Relaxed surfaces of Mg5Hf13N16 (P2/m)

Miller indices refer to the conventional cell with roughly a = 5.5 Å, b = 3.2 Å, c = 22.9 Å, beta = 94.5°. A slab's termination, or an adsorbate's site, needn't be the most stable one. Unless it was free, the lattice is the bulk crystal's, which may come from another functional.

A (001) slab (13 Hf, 5 Mg and 16 N atoms), relaxed in RPBE:
34
Lattice="3.1726 0 0 0 5.4923 0 0 0 36.0219" pbc="T T F"
Mg 1.586 2.726 7.336
Mg 0 5.472 7.336
N 0 1.81 8.667
N 1.586 4.556 8.666
Hf 1.586 0.895 9.946
Hf 0 3.64 9.946
N 0 5.471 11.25
N 1.586 2.729 11.251
Hf 0 1.808 12.657
Hf 1.586 4.559 12.655
N 1.586 2.731 14.072
N 0 5.488 14.065
Hf 0 3.663 15.328
Hf 1.586 0.904 15.38
N 0 1.819 16.692
N 1.586 4.559 16.683
Mg 0 0 18.011
Hf 1.586 2.746 18.011
N 1.586 0.933 19.339
N 0 3.673 19.33
Hf 1.586 4.589 20.642
Hf 0 1.829 20.694
N 1.586 2.761 21.95
N 0 0.005 21.957
Hf 1.586 0.933 23.367
Hf 0 3.685 23.365
N 0 0.022 24.772
N 1.586 2.763 24.771
Hf 0 1.852 26.076
Hf 1.586 4.597 26.076
N 1.586 0.936 27.356
N 0 3.683 27.355
Mg 0 0.02 28.686
Mg 1.586 2.766 28.686

A (001) slab with CO added as an adsorbate (1 C, 26 Hf, 10 Mg, 32 N and 1 O atoms), relaxed in RPBE with the first 36 atoms held:
70
Lattice="3.1726 5.4923 0 -3.1726 5.4923 0 0 0 36.0219" pbc="T T F"
Mg 0 5.472 6.086
Mg -1.586 8.218 6.086
Mg 1.586 8.218 6.086
Mg 0 10.964 6.086
N 0 1.81 7.417
N -1.586 4.556 7.416
N 1.586 4.556 7.416
N 0 7.302 7.417
Hf 0 3.64 8.696
Hf -1.586 6.387 8.696
Hf 1.586 6.387 8.696
Hf 0 9.132 8.696
N 0 5.471 10
N -1.586 8.221 10.001
N 1.586 8.221 10.001
N 0 10.963 10
Hf 0 1.808 11.407
Hf -1.586 4.559 11.405
Hf 1.586 4.559 11.405
Hf 0 7.3 11.407
N 0 5.488 12.815
N -1.586 8.223 12.822
N 1.586 8.223 12.822
N 0 10.98 12.815
Hf 0 3.663 14.078
Hf -1.586 6.396 14.13
Hf 1.586 6.396 14.13
Hf 0 9.156 14.078
N 0 1.819 15.442
N -1.586 4.559 15.433
N 1.586 4.559 15.433
N 0 7.312 15.442
Mg 0 0 16.761
Hf -1.586 2.746 16.761
Hf 1.586 2.746 16.761
Mg 0 5.492 16.761
N 0 3.674 18.081
N -1.586 6.424 18.091
N 1.586 6.424 18.091
N 0 9.166 18.082
Hf 0 1.829 19.438
Hf -1.586 4.588 19.388
Hf 1.586 4.588 19.388
Hf 0 7.321 19.441
N 0 0.004 20.704
N -1.586 2.759 20.697
N 1.586 2.759 20.697
N 0 5.495 20.702
Hf 0 3.682 22.114
Hf -1.587 6.424 22.116
Hf 1.587 6.424 22.116
Hf 0 9.175 22.111
N 0 0.021 23.518
N -1.586 2.762 23.517
N 1.586 2.762 23.517
N 0 5.514 23.516
Hf 0 1.853 24.822
Hf -1.585 4.599 24.812
Hf 1.585 4.599 24.812
Hf 0 7.344 24.812
N 0 3.68 26.11
N -1.591 6.433 26.108
N 1.591 6.433 26.108
N 0 9.176 26.083
Mg 0 0.017 27.408
Mg -1.597 2.773 27.403
Mg 1.597 2.773 27.403
Mg 0 5.514 27.411
C 0 1.874 29.054
O 0 1.879 30.233
